Relaxed structures from a DFT study of these cases:
- the reaction Zr* + TMEDA(g) → Zr(TMEDA)* (TMEDA = tetramethylethylenediamine) at a top Zr atom (originally bonded to already come out onto the surface, 6.4 Å from its site, and has 6 F) on fluorinated monoclinic ZrO2(-111), with 18.0 F per nm²
- the reaction Zr(TMEDA)* + 4 F* → Zr vacancy + ZrF4(TMEDA)(g) (TMEDA = tetramethylethylenediamine) at a top Zr atom (originally bonded to already come out onto the surface, 6.4 Å from its site, and has 6 F) on fluorinated monoclinic ZrO2(-111), with 18.0 F per nm²
- the reaction Zr* + 4 F* → Zr vacancy + ZrF4(g) at a top Zr atom (originally bonded to already come out onto the surface, 6.4 Å from its site, and has 6 F) on fluorinated monoclinic ZrO2(-111), with 18.0 F per nm²
- the reaction Zr* + 4 F* + TMEDA(g) → Zr vacancy + ZrF4(TMEDA)(g) (TMEDA = tetramethylethylenediamine) at a top Zr atom (originally bonded to already come out onto the surface, 6.4 Å from its site, and has 6 F) on fluorinated monoclinic ZrO2(-111), with 18.0 F per nm²
- a top Zr atom (originally bonded to already come out onto the surface, 6.4 Å from its site, and has 6 F) carrying 1 TMEDA (TMEDA = tetramethylethylenediamine) on fluorinated monoclinic ZrO2(-111), with 18.0 F per nm²

They can include metastable forms and reference structures, such as a clean host or a free molecule. Learned potentials proposed many of the starting structures, and made any amorphous part.

A slab (C6F48H16N2O48Zr36), relaxed in r2SCAN+rVV10 with the first 48 atoms held:
156
Lattice="11.9703 0 0 -4.9808 11.1149 0 0 0 30" pbc="T T F"
F 9.416 1.998 6.005
F 3.769 5.708 6.004
F -1.879 9.416 6
F 6.556 1.361 6.582
F 0.907 5.067 6.582
F 7.224 8.771 6.582
F 2.499 2.951 6.812
F 8.819 6.657 6.812
F 3.168 10.36 6.813
F -0.054 2.424 6.918
F 6.268 6.127 6.92
F 0.618 9.832 6.919
F 1.662 0.015 7.116
F 7.983 3.722 7.116
F 2.332 7.427 7.116
F 10.669 0.321 7.457
F 5.018 4.027 7.457
F -0.633 7.733 7.457
Zr 9.733 2.516 7.792
Zr 4.082 6.221 7.793
Zr -1.568 9.925 7.79
O 4.276 0.652 7.855
O -1.375 4.358 7.854
O 4.945 8.062 7.856
Zr 6.382 0.217 8.083
Zr 0.73 3.923 8.081
Zr 7.05 7.628 8.082
Zr 3.832 2.529 8.253
Zr -1.818 6.235 8.253
Zr 4.502 9.94 8.254
F 8.421 0.907 8.529
F 2.77 4.612 8.528
F -2.88 8.319 8.529
Zr 0.496 0.382 8.725
Zr 6.815 4.087 8.724
Zr 1.165 7.793 8.724
F 1.828 2.098 8.913
F 8.149 5.802 8.914
F 2.499 9.507 8.915
O 5.924 2.207 8.965
O 0.273 5.912 8.964
O 6.593 9.617 8.966
O -0.662 2.122 9.224
O 5.658 5.827 9.225
O 0.008 9.533 9.225
O 8.57 3.279 9.473
O 2.92 6.984 9.473
O -2.73 10.69 9.473
O 3.831 2.954 10.221
O -1.81 6.632 10.204
O 4.53 10.395 10.187
O 6.652 0.268 10.536
O 7.34 7.629 10.527
O 1.01 3.922 10.554
O 0.23 0.303 10.822
O 6.548 4.002 10.822
O 0.887 7.695 10.842
Zr 6.224 9.421 11.121
Zr 5.52 2.048 11.164
Zr -0.071 5.728 11.15
O 4.923 7.869 11.246
O 4.241 0.458 11.309
Zr -0.272 2.352 11.283
Zr 6.026 6.067 11.349
O -1.387 4.151 11.367
Zr 0.385 9.779 11.353
Zr 8.613 3.557 11.482
Zr -2.689 10.95 11.537
O 9.733 1.757 11.573
O 4.08 5.437 11.582
Zr 2.959 7.25 11.551
O -1.584 9.138 11.575
Zr 8.426 0.169 11.73
Zr -2.876 7.565 11.766
Zr 2.796 3.865 11.858
O 2.435 9.338 12.001
O 1.751 1.869 12.128
O 8.076 5.569 12.104
O 7.349 2.018 12.375
O 1.698 5.671 12.372
O -3.993 9.386 12.356
O 4.504 2.929 12.733
O -1.179 6.628 12.665
O 5.188 10.346 12.653
F -0.24 2.541 13.381
O 6.032 6.421 13.423
O 0.456 10.111 13.419
O 3.424 7.643 13.594
F 8.917 3.758 13.669
O -2.299 11.107 13.671
O 8.095 0.016 13.85
O -3.257 7.423 13.892
O 2.343 3.664 13.982
F 0.845 7.522 14.006
Zr 2.195 9.234 14.146
Zr 1.487 1.671 14.241
Zr 7.663 5.519 14.22
F -0.075 5.027 14.317
O 0.208 0.056 14.424
O 6.551 3.791 14.441
F 5.622 1.358 14.604
Zr 7.727 2.047 14.615
Zr -1.207 6.92 14.643
F 6.208 8.812 14.615
Zr -3.554 9.416 14.637
Zr 5.209 10.833 14.607
Zr 4.532 3.435 14.789
O 9.797 1.658 14.884
Zr 1.833 5.606 14.869
O 3.986 5.347 14.969
O -1.476 8.878 15.006
Zr 4.815 7.186 15.149
Zr -0.677 10.768 15.176
F 3.285 1.792 15.375
F 9.405 5.627 15.482
F 3.947 9.366 15.463
F 6.648 6.204 15.837
F 1.091 9.66 15.802
F 0.319 2.261 15.942
F 2.626 7.277 15.858
F -2.707 10.81 16.024
F 0.145 6.585 16.129
F 7.543 0.955 16.229
F 8.54 3.246 16.228
F 8 8.626 16.339
F 1.844 4.546 16.455
F 5.078 3.199 16.628
F 10.505 0.133 16.742
Zr 10.334 2.262 16.814
F 4.626 0.18 16.986
F 4.941 7.579 17.016
F -1.253 4.031 17.416
H 1.601 0.963 17.682
H 7.068 2.548 18.042
H 1.273 3.282 18.099
H -4.613 10.879 18.104
H 7.632 0.331 18.212
C 0.889 0.657 18.44
N -0.066 1.759 18.694
H 8.122 3.832 18.667
H 4.229 10.875 18.744
N 8.95 1.883 18.763
C 7.785 2.808 18.815
C 8.431 0.496 18.926
C 0.742 2.968 18.993
H 0.106 3.788 19.311
H 1.442 0.434 19.359
H 10.873 0.345 19.84
H 1.463 2.727 19.781
H 7.307 2.718 19.796
H 8.041 0.38 19.943
C 11.097 1.411 19.882
C 9.826 2.217 19.916
H 10.045 3.286 19.866
H -0.287 1.584 20.793
H 9.277 2.029 20.846

A slab (C6F48H16N2O48Zr36), relaxed in r2SCAN+rVV10 with the first 48 atoms held:
156
Lattice="11.9703 0 0 -4.9808 11.1149 0 0 0 30" pbc="T T F"
F 9.416 1.998 6.005
F 3.769 5.708 6.004
F -1.879 9.416 6
F 6.556 1.361 6.582
F 0.907 5.067 6.582
F 7.224 8.771 6.582
F 2.499 2.951 6.812
F 8.819 6.657 6.812
F 3.168 10.36 6.813
F -0.054 2.424 6.918
F 6.268 6.127 6.92
F 0.618 9.832 6.919
F 1.662 0.015 7.116
F 7.983 3.722 7.116
F 2.332 7.427 7.116
F 10.669 0.321 7.457
F 5.018 4.027 7.457
F -0.633 7.733 7.457
Zr 9.733 2.516 7.792
Zr 4.082 6.221 7.793
Zr -1.568 9.925 7.79
O 4.276 0.652 7.855
O -1.375 4.358 7.854
O 4.945 8.062 7.856
Zr 6.382 0.217 8.083
Zr 0.73 3.923 8.081
Zr 7.05 7.628 8.082
Zr 3.832 2.529 8.253
Zr -1.818 6.235 8.253
Zr 4.502 9.94 8.254
F 8.421 0.907 8.529
F 2.77 4.612 8.528
F -2.88 8.319 8.529
Zr 0.496 0.382 8.725
Zr 6.815 4.087 8.724
Zr 1.165 7.793 8.724
F 1.828 2.098 8.913
F 8.149 5.802 8.914
F 2.499 9.507 8.915
O 5.924 2.207 8.965
O 0.273 5.912 8.964
O 6.593 9.617 8.966
O -0.662 2.122 9.224
O 5.658 5.827 9.225
O 0.008 9.533 9.225
O 8.57 3.279 9.473
O 2.92 6.984 9.473
O -2.73 10.69 9.473
O 3.828 2.951 10.208
O -1.813 6.646 10.204
O 4.529 10.387 10.197
O 6.651 0.237 10.498
O 0.983 3.904 10.507
O 7.341 7.647 10.531
O 0.228 0.295 10.833
O 6.549 4 10.831
O 0.887 7.717 10.836
Zr 5.545 2.02 11.091
Zr -0.087 5.723 11.133
Zr 6.224 9.421 11.133
O 4.251 0.471 11.326
Zr -0.276 2.342 11.297
Zr 6.028 6.062 11.333
O 4.931 7.863 11.281
Zr 0.381 9.771 11.349
O -1.384 4.143 11.391
O 4.072 5.424 11.55
Zr 2.953 7.224 11.539
Zr -2.688 10.974 11.549
O 9.721 1.741 11.608
Zr 8.613 3.564 11.554
O -1.58 9.15 11.576
Zr 8.432 0.157 11.743
Zr 2.738 3.884 11.802
Zr -2.869 7.567 11.774
O 2.453 9.33 12.029
O 1.761 1.902 12.109
O 8.084 5.614 12.074
O 1.677 5.667 12.245
O 7.278 1.956 12.326
O -3.974 9.384 12.371
O 4.535 2.991 12.687
O -1.157 6.639 12.682
O 5.168 10.335 12.676
F -0.269 2.474 13.404
O 5.98 6.264 13.422
O 0.459 10.073 13.427
O 3.418 7.539 13.608
O 8.731 3.693 13.687
O -2.258 11.095 13.675
O 8.117 0.052 13.932
O -3.247 7.395 13.923
O 2.382 3.719 13.971
F 0.893 7.483 14.109
Zr 2.21 9.198 14.128
Zr 7.728 5.446 14.197
Zr 1.482 1.681 14.32
F 0.015 5.036 14.334
O 0.223 0.036 14.369
F 6.219 8.753 14.442
Zr 7.74 2.107 14.518
F 5.633 1.361 14.585
Zr 4.524 3.381 14.594
Zr -3.533 9.419 14.61
O 6.474 3.785 14.745
Zr -1.178 6.879 14.663
Zr 5.263 10.79 14.652
F 9.788 1.614 15.046
Zr 1.862 5.525 15.126
Zr 4.865 7.102 15.069
O -1.48 8.837 15.059
O 4.04 5.242 15.178
Zr -0.665 10.732 15.179
F 3.386 1.857 15.416
F 3.947 9.29 15.364
F 9.448 5.57 15.509
F 6.709 6.219 15.801
F 1.153 9.685 15.8
F 0.692 2.311 15.93
F 2.746 7.207 15.971
F -2.692 10.831 15.993
F 0.156 6.527 16.205
F 7.814 8.726 16.346
F 7.561 1.834 16.407
F 5.795 10.456 16.608
F 1.89 4.53 16.709
F 4.701 0.252 16.933
F 5.256 7.859 16.876
H 9.146 0.752 17.797
H -0.598 1.531 17.776
Zr 6.471 9.167 18.321
F -3.929 10.317 18.417
F 7.272 7.443 18.653
C 9.185 0.528 18.859
C -0.581 1.433 18.858
H 3.592 10.77 19.07
H 0.455 1.306 19.157
F 4.758 8.83 19.201
N 10.58 0.269 19.26
H -0.99 2.349 19.304
H 8.787 1.398 19.397
H -2.833 9.48 20.23
H -3.33 7.803 20.514
C 10.615 0.099 20.725
N 7.103 9.218 20.693
H 0.789 0.066 20.821
C -3.451 8.831 20.844
H 6.384 7.283 21.035
H 4.793 10.575 20.999
H 10.468 1.07 21.219
C 6.934 10.599 21.191
H 5.24 8.557 21.443
C 6.287 8.274 21.476
H -3.151 8.917 21.896
H 6.98 10.606 22.289
H 6.637 8.249 22.515

A slab (C6F48H16N2O48Zr36), relaxed in r2SCAN+rVV10 with the first 48 atoms held:
156
Lattice="11.9703 0 0 -4.9808 11.1149 0 0 0 30" pbc="T T F"
F 9.416 1.998 6.005
F 3.769 5.708 6.004
F -1.879 9.416 6
F 6.556 1.361 6.582
F 0.907 5.067 6.582
F 7.224 8.771 6.582
F 2.499 2.951 6.812
F 8.819 6.657 6.812
F 3.168 10.36 6.813
F -0.054 2.424 6.918
F 6.268 6.127 6.92
F 0.618 9.832 6.919
F 1.662 0.015 7.116
F 7.983 3.722 7.116
F 2.332 7.427 7.116
F 10.669 0.321 7.457
F 5.018 4.027 7.457
F -0.633 7.733 7.457
Zr 9.733 2.516 7.792
Zr 4.082 6.221 7.793
Zr -1.568 9.925 7.79
O 4.276 0.652 7.855
O -1.375 4.358 7.854
O 4.945 8.062 7.856
Zr 6.382 0.217 8.083
Zr 0.73 3.923 8.081
Zr 7.05 7.628 8.082
Zr 3.832 2.529 8.253
Zr -1.818 6.235 8.253
Zr 4.502 9.94 8.254
F 8.421 0.907 8.529
F 2.77 4.612 8.528
F -2.88 8.319 8.529
Zr 0.496 0.382 8.725
Zr 6.815 4.087 8.724
Zr 1.165 7.793 8.724
F 1.828 2.098 8.913
F 8.149 5.802 8.914
F 2.499 9.507 8.915
O 5.924 2.207 8.965
O 0.273 5.912 8.964
O 6.593 9.617 8.966
O -0.662 2.122 9.224
O 5.658 5.827 9.225
O 0.008 9.533 9.225
O 8.57 3.279 9.473
O 2.92 6.984 9.473
O -2.73 10.69 9.473
O 3.827 2.945 10.206
O -1.818 6.653 10.203
O 4.527 10.382 10.201
O 6.652 0.234 10.5
O 0.975 3.879 10.505
O 7.351 7.65 10.539
O 0.238 0.3 10.833
O 6.553 3.997 10.829
O 0.877 7.729 10.831
Zr 5.552 2.014 11.085
Zr -0.088 5.717 11.122
Zr 6.226 9.419 11.132
O 4.242 0.471 11.321
Zr -0.291 2.343 11.289
Zr 6.026 6.06 11.338
O 4.944 7.861 11.282
O -1.393 4.137 11.379
Zr 0.384 9.773 11.357
O 4.079 5.427 11.537
Zr 2.946 7.231 11.543
Zr -2.682 10.959 11.545
O 9.716 1.738 11.6
Zr 8.607 3.561 11.557
O -1.583 9.147 11.596
Zr 8.429 0.148 11.754
Zr 2.754 3.908 11.795
Zr -2.874 7.561 11.785
O 2.441 9.333 12.035
O 8.067 5.617 12.089
O 1.756 1.893 12.151
O 1.684 5.675 12.156
O 7.284 1.947 12.336
O -3.984 9.394 12.396
O 4.57 2.994 12.664
O -1.183 6.595 12.679
O 5.194 10.351 12.677
F -0.276 2.494 13.412
O 5.926 6.168 13.449
O 0.463 10.137 13.43
O 3.469 7.586 13.585
O 8.747 3.69 13.688
O -2.286 11.103 13.692
O 8.132 0.034 13.942
O 2.457 3.731 13.935
O -3.251 7.396 13.932
F 0.81 7.586 14.039
Zr 2.184 9.163 14.143
Zr 7.737 5.445 14.212
Zr 1.481 1.704 14.252
F 0.108 5.059 14.317
O 0.214 0.097 14.482
Zr 7.779 2.095 14.533
F 6.182 8.737 14.462
F 5.658 1.371 14.621
Zr 4.578 3.343 14.576
Zr -1.126 6.873 14.647
Zr -3.542 9.418 14.633
Zr 5.228 10.724 14.66
O 6.515 3.766 14.782
F 9.829 1.582 15.03
Zr 4.78 6.995 15.08
O -1.492 8.831 15.06
Zr -0.666 10.725 15.188
F 3.376 1.841 15.386
O 4.009 5.113 15.368
F 3.871 9.267 15.422
Zr 1.801 5.123 15.541
F -2.481 5.562 15.492
F 0.962 2.957 15.775
F 6.711 6.219 15.799
F 1.116 9.653 15.814
F 2.612 7.039 15.858
F -2.681 10.801 16.038
F 0.148 6.393 16.254
F 7.644 1.799 16.422
F 7.776 8.715 16.361
F 5.773 10.414 16.619
F 4.717 0.286 16.924
F 5.17 7.782 16.865
H -0.596 1.522 17.347
F 2.038 4.626 17.336
H 9.257 0.829 18.079
H 0.877 1.085 18.241
C -0.153 1.423 18.335
Zr 6.431 9.141 18.308
F -3.8 9.987 18.577
F 7.048 7.355 18.701
H -0.173 2.411 18.814
F 4.596 9.175 18.973
N 11.042 0.447 19.123
C 9.63 0.865 19.1
H 9.531 1.893 19.473
H 9.02 0.194 19.698
H 0.678 0.459 20.445
C 11.559 0.452 20.505
H -3.549 8.002 20.686
N 6.639 9.098 20.746
H -3.317 9.742 20.815
H 6.268 7.041 20.918
H 11.25 1.373 21.019
H 4.82 8.064 20.959
C -3.926 8.91 21.152
H 5.015 10.297 21.248
C 5.852 7.975 21.29
C 6.102 10.365 21.288
H -3.864 8.816 22.244
H 6.391 10.467 22.343
H 5.895 7.983 22.386
